Relaxed point defects in Cu2ZnGeTeSe3 (Cm)

Each is one defect in a periodic cell, named by the atoms that it adds and removes. Nearby atoms may have rearranged, and its site needn't be the most stable one. Unless it was free, the lattice is the bulk crystal's, which may come from another functional.

Ge in place of one Se atom (Cu12Ge7Se17Te6Zn6, charge -1, atomic moments summing to 0.7 μB), relaxed in r2SCAN+rVV10:
48
Lattice="8.0032 -3.9898 -5.6693 4.0671 -7.9796 5.6591 -8.0906 -3.9898 -5.6557" pbc="T T T"
Zn 1.994 -7.846 -8.698
Se 3.956 -8.008 -7.13
Te -0.086 -7.984 -7.025
Cu 3.903 -14.148 -5.724
Cu 3.996 -6.095 -5.708
Cu -0.054 -5.845 -5.672
Cu -0.032 -10.091 -5.629
Cu 4.022 -9.863 -5.632
Cu -4.087 -6.107 -5.628
Se 1.976 -14.001 -4.355
Se -2.051 -10.013 -4.368
Se 1.988 -9.923 -4.374
Se -2.057 -5.965 -4.374
Se 1.983 -5.996 -4.417
Se 5.984 -5.941 -4.381
Se 6.005 -9.972 -4.321
Se -6.09 -6.015 -4.348
Ge 5.927 -12.1 -3.065
Ge 1.92 -7.94 -2.953
Zn 2.046 -3.977 -2.977
Zn 2.104 -11.945 -2.932
Zn -1.972 -7.987 -2.929
Zn 6.089 -7.962 -2.943
Ge -2.148 -4.01 -2.917
Ge 5.944 -3.997 -2.919
Se 4.046 -11.938 -1.477
Se 0.012 -7.964 -1.479
Se 8.061 -7.963 -1.47
Se 4.01 -3.977 -1.484
Te -0.038 -11.993 -1.407
Te 7.97 -11.944 -1.408
Te 3.978 -7.952 -1.373
Te -0.047 -3.997 -1.392
Te -4.064 -7.998 -1.345
Cu 0.036 -9.85 -0.06
Cu 4.004 -10.079 0.007
Cu 8.057 -9.847 0.003
Cu -0.02 -6.099 0.025
Cu 4.02 -5.839 0.018
Cu 0 -1.898 0.025
Ge -2.021 -10.009 1.074
Se 1.984 -10.024 1.287
Se 6.034 -9.921 1.259
Se 2.01 -5.944 1.287
Zn 2.036 -7.973 2.704
Ge 5.968 -7.98 2.725
Ge 1.966 -3.974 2.726
Se 4.032 -8.042 4.147

Ge in place of one Te atom (Cu12Ge7Se18Te5Zn6, charge -2), relaxed in r2SCAN+rVV10:
48
Lattice="8.0032 -3.9898 -5.6693 4.0671 -7.9796 5.6591 -8.0906 -3.9898 -5.6557" pbc="T T T"
Ge -1.947 -7.992 -8.376
Zn 1.763 -7.967 -8.391
Se 3.928 -7.935 -7.108
Ge -0.087 -7.982 -6.869
Cu -0.011 -10.04 -5.808
Cu -0.027 -5.906 -5.835
Cu 3.971 -14.058 -5.65
Cu 3.989 -9.848 -5.689
Cu -4.086 -6.129 -5.651
Cu 3.974 -6.077 -5.593
Se -1.971 -10.011 -4.49
Se -1.985 -5.968 -4.525
Se 5.989 -13.968 -4.375
Se 1.969 -9.973 -4.412
Se 6.012 -10.029 -4.403
Se 1.918 -6.021 -4.404
Se 1.975 -14.05 -4.332
Se -6.079 -5.999 -4.337
Se 5.979 -5.931 -4.334
Zn -1.958 -7.966 -3.087
Zn 2.024 -12.008 -2.981
Ge 5.935 -11.997 -2.971
Ge 1.901 -7.994 -2.986
Zn 6.082 -7.965 -2.991
Zn 2.048 -3.999 -2.968
Ge -2.19 -4.05 -2.946
Se 4.022 -11.931 -1.515
Se -0.021 -7.987 -1.526
Se 8.063 -8.016 -1.503
Se 4.008 -3.981 -1.532
Te -0.084 -11.98 -1.399
Te 7.985 -11.963 -1.376
Te -4.028 -7.981 -1.437
Te 3.967 -7.964 -1.41
Te -0.063 -3.966 -1.411
Cu 4.009 -10.074 0.014
Cu -0.019 -9.851 -0.011
Cu 8.067 -9.848 0.046
Cu 0.021 -6.097 -0.038
Cu 4.055 -5.831 -0.024
Cu -0.015 -1.898 0.062
Se 1.99 -10.016 1.285
Se 6.025 -9.934 1.273
Se 2.038 -5.974 1.267
Zn 2.08 -8.001 2.722
Ge 5.908 -7.941 2.708
Ge 1.961 -3.992 2.692
Se 4.012 -8 4.235

Ge in place of one Cu atom (Cu11Ge7Se18Te6Zn6, charge +3), loosely relaxed in r2SCAN+rVV10:
48
Lattice="8.0032 -3.9898 -5.6693 4.0671 -7.9796 5.6591 -8.0906 -3.9898 -5.6557" pbc="T T T"
Zn 1.975 -8.113 -8.583
Se 3.967 -7.997 -7.164
Te -0.086 -7.962 -7.021
Ge 3.975 -14.038 -5.737
Cu -0.05 -10.084 -5.657
Cu -4.051 -6.121 -5.657
Cu 3.996 -9.779 -5.579
Cu 3.96 -6.163 -5.644
Cu -0.039 -5.852 -5.63
Se 1.944 -13.987 -4.361
Se 6.006 -13.935 -4.356
Se -2.061 -10.006 -4.395
Se 6.029 -9.992 -4.397
Se 1.953 -9.904 -4.388
Se -6.052 -6.088 -4.384
Se 1.964 -6.034 -4.375
Se 5.981 -5.988 -4.413
Se -2.056 -5.948 -4.392
Zn -1.845 -7.98 -3.016
Zn 2.055 -4.005 -2.976
Ge 5.883 -11.86 -2.888
Zn 2.07 -11.835 -2.917
Ge 1.931 -7.963 -2.925
Zn 6.048 -7.985 -2.943
Ge 5.955 -4.11 -2.908
Ge -2.113 -4.001 -2.945
Se 8.027 -7.972 -1.473
Se 0.02 -7.949 -1.471
Se 4.03 -3.965 -1.515
Te -0.031 -11.983 -1.368
Se 3.999 -11.962 -1.441
Te 7.972 -12.028 -1.382
Te 3.978 -7.969 -1.37
Te -4.047 -7.835 -1.423
Te -0.043 -3.958 -1.401
Cu 8.057 -9.877 -0.058
Cu 4.016 -10.075 0.016
Cu -0.021 -9.839 -0.029
Cu 0.022 -6.07 -0.009
Cu 4.038 -5.828 -0.042
Cu 0.007 -1.894 0.063
Se 2.045 -5.97 1.242
Se 1.99 -10.028 1.268
Se 6.053 -9.947 1.253
Zn 1.992 -7.983 2.647
Ge 6.075 -7.975 2.654
Ge 1.861 -4.053 2.685
Se 4.056 -8.075 4.172

Ge in place of one Cu atom (Cu11Ge7Se18Te6Zn6, charge +1), relaxed in r2SCAN+rVV10:
48
Lattice="8.0032 -3.9898 -5.6693 4.0671 -7.9796 5.6591 -8.0906 -3.9898 -5.6557" pbc="T T T"
Zn 2.052 -7.963 -8.597
Se 3.993 -8.058 -7.105
Te -0.094 -7.906 -7.088
Cu -0.023 -10.017 -5.705
Cu 3.992 -6.143 -5.672
Cu 3.988 -9.945 -5.622
Cu -4.06 -6.086 -5.638
Cu -0.054 -5.854 -5.613
Ge 3.904 -14.517 -5.437
Se -2.031 -10.006 -4.434
Se 6.011 -9.969 -4.374
Se 1.954 -9.911 -4.378
Se 1.988 -6.001 -4.395
Se 6.009 -5.858 -4.426
Se 6.175 -13.811 -4.29
Se -6.038 -6.039 -4.323
Se -2.064 -6.003 -4.346
Se 1.668 -13.845 -4.189
Ge 1.927 -7.94 -2.959
Zn 6.066 -7.897 -3.005
Zn 2.039 -3.97 -2.966
Ge 5.976 -11.859 -2.868
Zn -1.967 -8.048 -2.922
Ge -2.117 -4.039 -2.924
Ge 5.866 -3.946 -2.904
Zn 2.026 -11.806 -2.813
Se 0.019 -7.911 -1.503
Se 8.026 -7.919 -1.507
Se 4.047 -11.959 -1.448
Te 8.095 -12.003 -1.399
Te 3.989 -7.954 -1.401
Te -0.048 -3.965 -1.373
Se 3.98 -3.972 -1.444
Te -0.126 -11.929 -1.323
Te -4.077 -8.135 -1.276
Cu 8.02 -9.838 -0.167
Cu 0.046 -9.764 -0.07
Cu 4.02 -10.066 -0.016
Cu -0.007 -6.064 0.012
Cu 4.027 -5.856 -0.009
Cu 0.058 -1.82 0.025
Se 2.003 -10.115 1.211
Se 6.058 -9.991 1.17
Se 2.016 -5.944 1.239
Zn 2.02 -8.041 2.519
Ge 6.067 -8.026 2.555
Ge 1.937 -4.043 2.74
Se 4.082 -8.217 3.832

Ge in place of one Cu atom (Cu11Ge7Se18Te6Zn6, charge +2, atomic moments summing to 0.7 μB), loosely relaxed in r2SCAN+rVV10:
48
Lattice="8.0032 -3.9898 -5.6693 4.0671 -7.9796 5.6591 -8.0906 -3.9898 -5.6557" pbc="T T T"
Zn 2.009 -8.047 -8.579
Se 3.982 -8.004 -7.132
Te -0.091 -7.947 -7.042
Cu -0.035 -10.065 -5.667
Cu 3.974 -6.136 -5.652
Ge 3.954 -14.166 -5.644
Cu 3.994 -9.825 -5.585
Cu -4.068 -6.111 -5.644
Cu -0.039 -5.856 -5.628
Se -2.051 -10.015 -4.414
Se 6.022 -9.991 -4.38
Se 1.957 -9.923 -4.376
Se -6.067 -6.052 -4.369
Se -2.06 -5.958 -4.391
Se 1.974 -6.028 -4.383
Se 5.995 -5.933 -4.418
Se 1.796 -13.935 -4.255
Se 6.129 -13.884 -4.291
Zn -1.888 -7.997 -3.006
Zn 6.063 -7.947 -2.971
Zn 2.041 -4.005 -2.961
Ge 5.936 -11.872 -2.874
Zn 2.05 -11.843 -2.861
Ge 1.933 -7.963 -2.94
Ge -2.116 -4.016 -2.936
Ge 5.912 -4.045 -2.902
Se 8.032 -7.951 -1.488
Se 0.017 -7.943 -1.495
Se 4.003 -3.976 -1.478
Se 4.028 -11.966 -1.445
Te 8.031 -11.998 -1.381
Te 3.986 -7.969 -1.385
Te -4.052 -7.904 -1.404
Te -0.055 -3.984 -1.388
Te -0.08 -11.965 -1.348
Cu 8.025 -9.848 -0.081
Cu 4.021 -10.078 -0.001
Cu 0.026 -9.811 -0.05
Cu 0.005 -6.085 -0.001
Cu 4.029 -5.848 -0.026
Cu 0.015 -1.877 0.024
Se 2.007 -10.064 1.247
Se 6.045 -9.976 1.232
Se 2.027 -5.96 1.238
Zn 2.007 -8.007 2.593
Ge 6.059 -8.003 2.618
Ge 1.89 -4.035 2.691
Se 4.063 -8.152 4.001

Ge in place of one Zn atom (Cu12Ge7Se18Te6Zn5, charge +2), relaxed in r2SCAN+rVV10:
48
Lattice="8.0032 -3.9898 -5.6693 4.0671 -7.9796 5.6591 -8.0906 -3.9898 -5.6557" pbc="T T T"
Ge 2.014 -7.991 -8.62
Se 3.992 -7.966 -7.129
Te -0.101 -7.964 -7.045
Cu 3.975 -14.095 -5.669
Cu -0.051 -10.076 -5.653
Cu -4.072 -6.092 -5.663
Cu 3.961 -6.08 -5.654
Cu 3.962 -9.833 -5.65
Cu -0.036 -5.851 -5.646
Se 1.966 -13.989 -4.403
Se 5.983 -13.954 -4.414
Se -2.064 -10.015 -4.389
Se 5.98 -10.034 -4.397
Se 1.958 -9.931 -4.389
Se -6.08 -6.045 -4.394
Se -2.055 -5.972 -4.386
Se 1.963 -6.038 -4.363
Se 5.993 -5.962 -4.411
Zn 2.042 -11.953 -2.968
Zn 6.049 -7.995 -2.96
Ge -2.055 -3.982 -2.99
Zn 2.053 -3.986 -2.957
Ge 5.878 -3.982 -3.011
Ge 5.912 -11.932 -2.887
Ge 9.946 -8.054 -2.888
Zn -1.957 -8.005 -2.947
Ge 1.905 -7.996 -2.921
Se 3.995 -11.962 -1.471
Se -0.006 -7.986 -1.465
Se 8.019 -7.962 -1.482
Se 4.032 -3.99 -1.476
Te -0.05 -11.972 -1.397
Te 8 -11.949 -1.394
Te -4.055 -7.965 -1.36
Te 3.972 -7.977 -1.382
Te -0.048 -4 -1.36
Cu 4.022 -10.086 0.009
Cu -0.007 -9.872 -0.001
Cu 8.039 -9.832 -0.004
Cu -0.004 -6.123 0.023
Cu 4.017 -5.863 -0.004
Cu 0.002 -1.85 -0.005
Se 2.008 -10.01 1.26
Se 6.036 -9.952 1.268
Se 2.011 -5.946 1.259
Zn 2.096 -7.981 2.697
Ge 5.985 -7.993 2.698
Se 4.071 -7.97 4.153

Zn in place of one Cu atom (Cu23Ge12Se36Te12Zn13, charge +1), relaxed in r2SCAN+rVV10:
96
Lattice="-12.114 0 -5.6523 -0.0874 7.9796 -11.325 -0.0874 -7.9796 -11.325" pbc="T T T"
Zn -10.196 -0.051 -25.585
Se -8.242 -0.001 -24.114
Te -4.265 -0.012 -24.033
Cu -12.237 -2.124 -22.638
Cu -8.217 -1.88 -22.65
Cu -8.214 1.875 -22.642
Se -6.209 -2.047 -21.367
Se -10.225 -1.947 -21.365
Se -10.226 1.946 -21.363
Se -6.205 2.033 -21.361
Zn -10.101 -3.993 -19.984
Zn -6.134 -0.014 -19.952
Zn -10.155 3.987 -19.954
Ge -10.297 -0.001 -19.909
Ge -2.25 -0.049 -19.901
Se -8.193 -3.99 -18.457
Se -4.171 -0.002 -18.459
Se -8.201 3.981 -18.463
Te -4.197 -3.992 -18.372
Te -8.22 0.001 -18.363
Te -0.176 -0.003 -18.357
Te -4.214 3.982 -18.364
Cu -8.177 -5.874 -17.004
Cu -8.167 -2.111 -16.987
Cu -4.152 -1.879 -16.987
Cu -12.195 1.874 -16.979
Cu -4.148 1.869 -16.98
Cu -8.176 2.115 -16.985
Cu -0.13 2.111 -16.976
Cu -8.169 5.85 -16.986
Cu -12.199 6.077 -16.959
Se -6.172 -6.029 -15.709
Se -10.163 -5.946 -15.667
Se -10.181 -2.032 -15.712
Se -6.16 -1.951 -15.703
Se -2.136 -2.047 -15.708
Se -6.164 1.944 -15.709
Se -10.184 2.043 -15.705
Se -2.14 2.042 -15.701
Se -10.179 5.929 -15.7
Se -6.163 6.024 -15.703
Zn -6.104 -3.991 -14.298
Ge -2.264 -4.003 -14.286
Zn -10.109 0.01 -14.295
Ge -6.235 -0.002 -14.257
Zn -2.067 0 -14.291
Zn -6.085 3.976 -14.293
Ge -2.216 3.989 -14.253
Ge -10.275 -3.946 -14.234
Ge -10.253 3.978 -14.246
Se -4.149 -3.987 -12.792
Te -0.134 -3.918 -12.778
Se -8.157 -0.005 -12.801
Se -0.109 -0.001 -12.802
Se -4.134 3.98 -12.795
Te -8.191 -3.994 -12.702
Te -4.157 0 -12.71
Te -8.175 3.989 -12.707
Te -0.131 3.984 -12.715
Zn -0.101 -6.092 -11.362
Cu -4.128 -5.869 -11.346
Cu -12.156 -2.107 -11.312
Cu -4.11 -2.108 -11.323
Cu -8.137 -1.874 -11.325
Cu -0.089 -1.85 -11.307
Cu -8.12 1.873 -11.333
Cu -4.109 2.108 -11.323
Cu -4.112 5.853 -11.324
Se -2.095 1.949 -10.051
Se -10.141 1.956 -10.06
Se -2.1 6.016 -10.05
Se -2.14 -6.02 -10.005
Se -6.124 -2.044 -10.05
Se -10.146 -1.941 -10.036
Se -2.103 -1.942 -10.039
Se -6.119 2.034 -10.041
Ge -6.196 -3.99 -8.599
Zn -2.031 -3.941 -8.596
Ge -10.17 0.014 -8.613
Zn -6.032 -0.008 -8.637
Ge -2.168 0.011 -8.594
Ge -6.182 3.982 -8.596
Zn -2.019 3.975 -8.628
Se -0.072 -3.995 -7.121
Se -4.087 -0.011 -7.135
Te -0.086 -0.004 -7.057
Se -0.063 3.988 -7.14
Te -8.121 -0.013 -7.039
Cu -4.069 -1.881 -5.662
Cu -4.074 1.87 -5.67
Cu -0.045 2.109 -5.679
Se -2.054 -2.041 -4.384
Se -2.053 2.031 -4.397
Zn -2.032 -0.002 -2.99
Ge -6.16 -0.005 -2.94
Se -0.027 -0.058 -1.506

Cu in place of one Zn atom (Cu25Ge12Se36Te12Zn11, charge -1), relaxed in r2SCAN+rVV10:
96
Lattice="-12.114 0 -5.6523 -0.0874 7.9796 -11.325 -0.0874 -7.9796 -11.325" pbc="T T T"
Cu -10.197 -0.007 -25.619
Te -12.227 -0.002 -24.064
Se -8.296 -0.004 -24.139
Te -4.239 -0.001 -24.03
Cu -12.238 -2.089 -22.657
Cu -8.214 -1.851 -22.654
Cu -8.211 1.847 -22.655
Se -6.208 -2.038 -21.366
Se -10.227 -1.949 -21.361
Se -10.229 1.949 -21.365
Se -6.21 2.038 -21.362
Zn -10.159 -3.986 -19.947
Ge -10.301 0 -19.914
Zn -6.128 -0.002 -19.949
Ge -2.226 0.001 -19.879
Zn -10.159 3.979 -19.946
Se -4.184 -0.005 -18.452
Se -8.203 -4.002 -18.446
Te -4.2 -3.996 -18.362
Te -8.221 0 -18.367
Se -8.203 3.997 -18.446
Te -4.201 3.991 -18.362
Cu -12.182 -6.103 -16.953
Cu -8.202 -5.862 -16.952
Cu -8.178 -2.115 -16.982
Cu -4.156 -1.88 -16.978
Cu -12.196 1.88 -16.978
Cu -4.15 1.874 -16.979
Cu -8.184 2.117 -16.98
Cu -0.133 2.084 -17.005
Cu -8.196 5.863 -16.953
Cu -12.188 6.104 -16.955
Se -10.189 -5.986 -15.658
Se -6.17 -6.038 -15.687
Se -10.189 -2.031 -15.692
Se -6.167 -1.956 -15.691
Se -2.132 -2.034 -15.714
Se -10.188 2.034 -15.688
Se -6.167 1.955 -15.696
Se -2.131 2.036 -15.708
Se -10.19 5.982 -15.669
Se -6.169 6.035 -15.681
Ge -10.26 -4.026 -14.281
Zn -6.101 -4.004 -14.274
Ge -2.216 -3.978 -14.252
Zn -10.114 -0.001 -14.289
Ge -6.242 0 -14.251
Zn -2.063 -0.001 -14.297
Ge -10.259 4.027 -14.282
Zn -6.101 3.995 -14.271
Ge -2.215 3.98 -14.25
Ge -6.273 7.978 -14.209
Se -12.167 -3.997 -12.786
Se -4.138 -3.999 -12.784
Se -8.16 -0.004 -12.784
Se -0.111 -0.002 -12.798
Se -4.138 3.989 -12.783
Te -8.198 -4.002 -12.702
Te -0.135 -4.001 -12.703
Te -4.159 -0.002 -12.708
Te -8.197 3.998 -12.702
Te -0.133 3.999 -12.702
Cu -4.107 -5.876 -11.308
Cu -12.153 -2.119 -11.316
Cu -4.109 -2.115 -11.316
Cu -8.14 -1.888 -11.321
Cu -0.086 -1.881 -11.327
Cu -8.135 1.885 -11.321
Cu -4.114 2.109 -11.315
Cu -4.101 5.871 -11.311
Se -2.095 -6.033 -10.027
Se -10.145 -1.95 -10.027
Se -6.125 -2.039 -10.033
Se -2.095 -1.952 -10.036
Se -10.145 1.949 -10.032
Se -6.124 2.04 -10.029
Se -2.096 1.953 -10.039
Se -2.095 6.035 -10.024
Ge -6.195 -3.997 -8.584
Zn -2.01 -3.997 -8.618
Ge -10.213 0 -8.572
Zn -6.056 -0.002 -8.612
Ge -2.171 0 -8.59
Ge -6.194 3.997 -8.584
Zn -2.011 3.997 -8.62
Se -4.09 -0.005 -7.123
Se -0.054 3.99 -7.137
Te -8.139 0 -7.018
Te -0.091 -0.002 -7.043
Cu -0.043 2.116 -5.666
Cu -4.074 -1.878 -5.642
Cu -4.068 1.872 -5.643
Se -2.051 -2.042 -4.374
Se -2.049 2.044 -4.371
Zn -1.973 0 -2.959
Se -0.02 -0.002 -1.461

One Cu vacancy (Cu23Ge12Se36Te12Zn12, charge -1), relaxed in r2SCAN+rVV10:
95
Lattice="-12.114 0 -5.6523 -0.0874 7.9796 -11.325 -0.0874 -7.9796 -11.325" pbc="T T T"
Zn -10.211 0.091 -25.663
Se -8.261 0.004 -24.132
Te -4.231 0.021 -24.028
Cu -12.238 2.115 -22.657
Cu -12.237 -2.109 -22.642
Cu -8.242 -1.866 -22.641
Cu -8.21 1.876 -22.645
Se -6.212 -2.024 -21.373
Se -10.228 1.944 -21.361
Se -6.192 2.049 -21.367
Se -10.24 -1.976 -21.328
Zn -10.156 3.988 -19.952
Zn -10.234 -4.011 -19.87
Ge -10.305 -0.01 -19.91
Zn -6.123 0.011 -19.948
Ge -2.256 0.047 -19.94
Se -4.17 -0.001 -18.452
Se -8.193 3.999 -18.454
Se -8.208 -4.003 -18.44
Te -4.21 -3.985 -18.377
Te -8.22 0.002 -18.369
Te -0.176 -0.002 -18.385
Te -4.173 3.995 -18.381
Cu -8.176 -2.115 -16.979
Cu -12.185 -1.987 -17.05
Cu -4.147 -1.877 -16.98
Cu -12.198 1.878 -16.995
Cu -4.14 1.887 -16.986
Cu -8.178 2.12 -16.985
Cu -8.181 5.889 -16.985
Cu -8.23 -5.869 -16.924
Se -6.174 -6.034 -15.704
Se -10.29 -5.872 -15.749
Se -10.189 -2.039 -15.693
Se -6.161 -1.95 -15.698
Se -2.133 -2.03 -15.697
Se -6.158 1.96 -15.705
Se -2.126 2.046 -15.7
Se -10.189 2.054 -15.699
Se -10.203 5.973 -15.715
Se -6.163 6.032 -15.702
Ge -10.234 -4.013 -14.262
Zn -6.076 -3.998 -14.279
Zn -10.113 -0.002 -14.295
Ge -6.233 0.004 -14.256
Zn -2.054 0.002 -14.285
Ge -10.267 4.023 -14.266
Zn -6.09 3.997 -14.282
Ge -2.207 4.003 -14.26
Ge -2.162 -3.977 -14.226
Se -12.167 -3.983 -12.801
Se -4.119 -4.002 -12.799
Se -8.154 0.008 -12.794
Se -0.101 -0.034 -12.781
Se -4.13 3.999 -12.792
Te -8.166 -3.982 -12.697
Te -4.158 0.001 -12.703
Te -8.19 3.999 -12.706
Te -0.133 4.01 -12.707
Te -0.177 -4.197 -12.605
Cu -0.096 6.179 -11.388
Cu -4.047 -5.856 -11.27
Cu -12.149 -2.112 -11.32
Cu -4.089 -2.122 -11.323
Cu -8.124 -1.866 -11.318
Cu -8.137 1.885 -11.317
Cu -4.111 2.12 -11.32
Cu -4.099 5.885 -11.319
Se -1.988 -6.071 -10.102
Se -2.07 -1.963 -10.052
Se -10.135 -1.952 -10.036
Se -6.107 -2.031 -10.039
Se -10.141 1.947 -10.025
Se -2.092 1.951 -10.043
Se -6.121 2.05 -10.036
Se -2.083 6.047 -10.038
Zn -2.004 -4.063 -8.681
Ge -6.179 -3.985 -8.588
Ge -10.255 -0.01 -8.573
Zn -6.05 0.004 -8.613
Ge -2.164 -0.016 -8.605
Ge -6.213 4.005 -8.589
Zn -2.024 4.003 -8.638
Se -4.083 0.005 -7.131
Se -12.099 0.133 -7.09
Se -0.066 3.987 -7.137
Te -8.148 0.02 -7.049
Te -0.087 0.009 -7.047
Cu -4.06 -1.875 -5.659
Cu -4.064 1.886 -5.654
Cu -0.047 2.118 -5.649
Se -2.046 -2.022 -4.374
Se -2.061 2.055 -4.367
Ge -6.143 0.003 -2.919
Zn -1.905 0.009 -2.93
